Relaxed structures: Fm-3m Al(110) on Pm-3m NdHg(110)

11 cells of Al(110) on 6 of NdHg(110), with [3-3-2] along [1-12]; the film is strained by −0.2% and −0.2% in the plane and +0.4% along its normal. The learned potential PET-MAD placed the film on the substrate, for up to three pairs of terminations. DFT then relaxed up to 6 Å on each side of the interface, with the rest of the substrate held and the rest of the film rigid, and the same atoms of each slab alone.

The interface (Al99Hg30Nd30), relaxed in r2SCAN+rVV10:
159
Lattice="7.6001 5.3741 0 -7.6001 10.7481 0 0 0 38.4" pbc="T T F"
Nd -0.004 5.356 6.739
Nd 3.796 5.356 6.739
Nd -3.804 10.73 6.739
Nd -0.004 10.73 6.739
Nd 3.796 10.73 6.739
Nd -0.004 16.104 6.739
Hg 1.896 2.67 6.983
Hg -1.904 8.044 6.983
Hg 1.896 8.044 6.983
Hg 5.696 8.044 6.983
Hg -1.904 13.418 6.983
Hg 1.896 13.418 6.983
Hg -1.891 5.372 9.435
Hg 1.909 5.372 9.435
Hg 5.709 5.372 9.435
Hg -5.691 10.747 9.435
Hg -1.891 10.747 9.435
Hg 1.909 10.747 9.435
Nd 0.001 2.681 9.719
Nd -3.799 8.056 9.719
Nd 0.001 8.056 9.719
Nd 3.801 8.056 9.719
Nd -3.799 13.43 9.719
Nd 0.001 13.43 9.719
Nd 0 0 12.444
Hg -1.9 2.687 12.444
Hg 1.9 2.687 12.444
Nd -3.8 5.374 12.444
Nd 0 5.374 12.444
Nd 3.8 5.374 12.444
Hg -5.7 8.061 12.444
Hg -1.9 8.061 12.444
Hg 1.9 8.061 12.444
Nd -3.8 10.748 12.444
Nd 0 10.748 12.444
Hg -1.9 13.435 12.444
Hg -1.748 5.416 14.979
Hg 1.764 10.757 14.983
Hg 5.787 5.33 15.146
Nd 3.885 7.887 15.066
Nd -3.885 8.258 15.066
Hg -5.794 10.813 15.13
Nd 3.793 2.699 15.248
Hg 1.836 5.384 15.225
Nd 0.003 8.086 15.216
Hg -1.844 10.769 15.21
Nd 0.002 2.789 15.304
Nd -0.013 13.355 15.313
Nd -3.778 5.378 17.285
Hg 2.113 7.91 17.652
Hg -2.103 8.224 17.651
Hg 5.491 8.009 17.79
Hg -5.447 8.14 17.797
Nd -7.567 10.757 17.951
Hg 1.69 2.648 18.09
Nd 3.487 5.151 18.146
Nd -3.425 11 18.147
Hg -1.65 13.515 18.124
Nd -0.426 5.689 18.206
Nd 0.49 10.478 18.206
Al -0.733 2.201 20.145
Al -3.054 6.647 20.064
Al 3.108 9.491 20.065
Al 1.756 7.025 20.213
Al -1.697 9.113 20.206
Al 0.786 13.935 20.152
Al 5.488 5.058 20.331
Al -5.429 11.079 20.329
Al -3.781 13.446 20.27
Al 0.919 4.38 20.357
Al -0.857 11.751 20.37
Al -1.924 4.405 21.289
Al 1.984 11.735 21.298
Al 4.258 7.38 21.446
Al -4.199 8.76 21.448
Al -0.621 6.799 21.473
Al 0.678 9.341 21.474
Al 3.045 4.953 21.674
Al -2.99 11.189 21.674
Al -7.571 10.757 21.766
Al 1.47 2.402 21.89
Al -1.416 13.736 21.891
Al -3.099 6.567 22.894
Al 3.161 9.574 22.894
Al -1.026 2.282 23.023
Al 1.783 7.131 22.994
Al -1.723 9.011 22.992
Al 1.083 13.858 23.024
Al 0.414 4.697 23.062
Al 5.248 5.239 23.148
Al -5.189 10.901 23.148
Al -0.354 11.443 23.067
Al -3.772 13.445 23.167
Al -2.062 4.436 24.42
Al -0.669 6.863 24.435
Al 4.163 7.414 24.434
Al -4.102 8.727 24.433
Al 0.729 9.278 24.436
Al 2.123 11.705 24.42
Al 2.79 4.934 24.51
Al -7.571 10.757 24.544
Al -2.731 11.207 24.51
Al 1.404 2.463 24.56
Al -1.345 13.678 24.56
Al -1.006 2.208 25.907
Al 0.375 4.651 25.907
Al 5.212 5.139 25.907
Al -3.079 6.605 25.907
Al 1.757 7.093 25.907
Al -1.697 9.047 25.907
Al 3.139 9.536 25.907
Al -5.152 11.002 25.907
Al -0.316 11.49 25.907
Al -3.77 13.444 25.907
Al 1.066 13.933 25.907
Al 1.412 2.452 27.349
Al -2.043 4.406 27.349
Al 2.794 4.894 27.349
Al -0.661 6.848 27.349
Al 4.176 7.337 27.349
Al -4.116 8.803 27.349
Al 0.721 9.291 27.349
Al -7.57 10.757 27.349
Al -2.734 11.245 27.349
Al 2.103 11.734 27.349
Al -1.352 13.688 27.349
Al -1.005 2.206 28.722
Al 0.377 4.649 28.722
Al 5.213 5.138 28.722
Al -3.078 6.603 28.722
Al 1.758 7.092 28.722
Al -1.696 9.046 28.722
Al 3.14 9.535 28.722
Al -5.151 11 28.722
Al -0.314 11.489 28.722
Al -3.769 13.443 28.722
Al 1.067 13.932 28.722
Al 1.409 2.444 30.197
Al -2.045 4.398 30.197
Al 2.791 4.887 30.197
Al -0.663 6.841 30.197
Al 4.173 7.329 30.197
Al -4.118 8.795 30.197
Al 0.719 9.284 30.197
Al -7.573 10.749 30.197
Al -2.736 11.238 30.197
Al 2.1 11.726 30.197
Al -1.354 13.681 30.197
Al -1.01 2.199 31.521
Al 0.372 4.642 31.521
Al 5.208 5.131 31.521
Al -3.083 6.596 31.521
Al 1.754 7.085 31.521
Al -1.701 9.039 31.521
Al 3.136 9.528 31.521
Al -5.156 10.993 31.521
Al -0.319 11.482 31.521
Al -3.774 13.436 31.521
Al 1.063 13.925 31.521

The strained slab of Fm-3m Al(110) alone (Al99), relaxed in r2SCAN+rVV10:
99
Lattice="7.6001 5.3741 0 -7.6001 10.7481 0 0 0 25.6" pbc="T T F"
Al -0.993 2.208 7.14
Al 0.388 4.651 7.14
Al 5.225 5.14 7.14
Al -3.066 6.605 7.14
Al 1.77 7.094 7.14
Al -1.685 9.048 7.14
Al 3.152 9.537 7.14
Al -5.139 11.002 7.14
Al -0.303 11.491 7.14
Al -3.757 13.445 7.139
Al 1.079 13.934 7.14
Al 1.425 2.453 8.498
Al -2.03 4.407 8.497
Al 2.807 4.896 8.497
Al -0.648 6.85 8.498
Al 4.189 7.339 8.498
Al -4.103 8.804 8.497
Al 0.734 9.293 8.497
Al -7.557 10.759 8.498
Al -2.721 11.247 8.498
Al 2.116 11.736 8.498
Al -1.339 13.69 8.497
Al -0.994 2.208 9.94
Al 0.388 4.651 9.94
Al 5.225 5.139 9.94
Al -3.066 6.605 9.94
Al 1.77 7.094 9.94
Al -1.685 9.048 9.94
Al 3.152 9.537 9.94
Al -5.139 11.002 9.941
Al -0.303 11.491 9.941
Al -3.757 13.445 9.94
Al 1.079 13.934 9.94
Al 1.425 2.454 11.358
Al -2.029 4.408 11.358
Al 2.807 4.897 11.358
Al -0.648 6.851 11.358
Al 4.189 7.34 11.358
Al -4.102 8.805 11.358
Al 0.734 9.294 11.358
Al -7.557 10.76 11.358
Al -2.72 11.248 11.358
Al 2.116 11.737 11.358
Al -1.339 13.691 11.358
Al -0.993 2.211 12.791
Al 0.389 4.653 12.791
Al 5.226 5.142 12.791
Al -3.066 6.607 12.791
Al 1.771 7.096 12.791
Al -1.684 9.05 12.791
Al 3.153 9.539 12.791
Al -5.138 11.004 12.791
Al -0.302 11.493 12.791
Al -3.756 13.447 12.791
Al 1.08 13.936 12.791
Al 1.425 2.454 14.232
Al -2.029 4.409 14.232
Al 2.807 4.897 14.232
Al -0.647 6.851 14.232
Al 4.189 7.34 14.232
Al -4.102 8.805 14.232
Al 0.734 9.294 14.232
Al -7.556 10.76 14.232
Al -2.72 11.248 14.232
Al 2.116 11.737 14.232
Al -1.338 13.691 14.232
Al -0.992 2.209 15.606
Al 0.39 4.652 15.606
Al 5.227 5.14 15.606
Al -3.064 6.606 15.606
Al 1.772 7.095 15.606
Al -1.683 9.049 15.606
Al 3.154 9.537 15.606
Al -5.137 11.003 15.606
Al -0.301 11.492 15.606
Al -3.755 13.446 15.606
Al 1.081 13.934 15.606
Al 1.423 2.447 17.08
Al -2.032 4.401 17.08
Al 2.805 4.889 17.08
Al -0.65 6.844 17.08
Al 4.187 7.332 17.08
Al -4.104 8.798 17.08
Al 0.732 9.286 17.08
Al -7.559 10.752 17.08
Al -2.723 11.241 17.08
Al 2.114 11.729 17.08
Al -1.341 13.683 17.08
Al -0.996 2.202 18.405
Al 0.385 4.645 18.405
Al 5.222 5.133 18.405
Al -3.069 6.599 18.405
Al 1.767 7.087 18.405
Al -1.687 9.042 18.405
Al 3.149 9.53 18.405
Al -5.142 10.996 18.405
Al -0.306 11.485 18.405
Al -3.76 13.439 18.405
Al 1.076 13.927 18.405
